Relaxed crystal structures

CaNiIn4 (Cmcm), relaxed in PBE:
{"group": "Cmcm", "cell": {"a": 4.474, "b": 16.817, "c": 7.388}, "sites": [["Ca", "4c", 0, 0.3744, 0.25], ["Ni", "4c", 0, 0.7259, 0.25], ["In", "4a", 0, 0, 0], ["In", "4c", 0, 0.5717, 0.25], ["In", "8f", 0, 0.1877, 0.0476]]}

CaNi3 (R-3m), relaxed in PBE:
{"group": "R-3m", "cell": {"a": 5.006, "c": 24.282}, "sites": [["Ca", "3a", 0, 0, 0], ["Ca", "6c", 0, 0, 0.1402], ["Ni", "3b", 0, 0, 0.5], ["Ni", "6c", 0, 0, 0.3323], ["Ni", "18h", 0.4989, 0.5011, 0.0807]]}

Ca3In (Fm-3m), relaxed in PBE:
{"group": "Fm-3m", "cell": {"a": 8.068}, "sites": [["In", "4a", 0, 0, 0], ["Ca", "4b", 0.5, 0.5, 0.5], ["Ca", "8c", 0.25, 0.25, 0.25]]}

CaNi4In (F-43m), relaxed in PBE:
{"group": "F-43m", "cell": {"a": 7.058}, "sites": [["Ca", "4a", 0, 0, 0], ["In", "4c", 0.25, 0.25, 0.25], ["Ni", "16e", 0.6241, 0.6241, 0.6241]]}

CaNi2 (P63/mmc), relaxed in PBE:
{"group": "P6_3/mmc", "cell": {"a": 5.082, "c": 8.383}, "sites": [["Ca", "4f", "1/3", "2/3", 0.0642], ["Ni", "2a", 0, 0, 0], ["Ni", "6h", 0.8353, 0.6706, 0.25]]}

Ca3Ni (Pnma), relaxed in PBE:
{"group": "Pnma", "cell": {"a": 7.582, "b": 9.7, "c": 6.581}, "sites": [["Ca", "4c", 0.0448, 0.25, 0.8507], ["Ca", "8d", 0.1694, 0.0687, 0.3346], ["Ni", "4c", 0.8771, 0.25, 0.454]]}

Ca8Ni (Fm-3m), relaxed in PBE:
{"group": "Fm-3m", "cell": {"a": 11.122}, "sites": [["Ni", "4a", 0, 0, 0], ["Ca", "8c", 0.25, 0.25, 0.25], ["Ca", "24e", 0.2476, 0, 0]]}

Ca8Ni (P-3m1), relaxed in PBE:
{"group": "P-3m1", "cell": {"a": 7.849, "c": 6.487}, "sites": [["Ni", "1a", 0, 0, 0], ["Ca", "6i", 0.1656, 0.8344, 0.2445], ["Ca", "2d", "1/3", "2/3", 0.744]]}

Ni2In (P63/mmc), relaxed in PBE:
{"group": "P6_3/mmc", "cell": {"a": 4.317, "c": 5.259}, "sites": [["Ni", "2a", 0, 0, 0], ["In", "2c", "1/3", "2/3", 0.25], ["Ni", "2d", "1/3", "2/3", 0.75]]}

Ca9Ni (P-3m1), relaxed in PBE:
{"group": "P-3m1", "cell": {"a": 3.931, "c": 28.886}, "sites": [["Ni", "1a", 0, 0, 0], ["Ca", "2d", "1/3", "2/3", 0.0555], ["Ca", "2c", 0, 0, 0.1694], ["Ca", "2d", "1/3", "2/3", 0.7205], ["Ca", "2d", "1/3", "2/3", 0.3898], ["Ca", "1b", 0, 0, 0.5]]}

Ca2Ni (R-3m), relaxed in PBE:
{"group": "R-3m", "cell": {"a": 4.084, "c": 18.639}, "sites": [["Ni", "3a", 0, 0, 0], ["Ca", "6c", 0, 0, 0.2529]]}
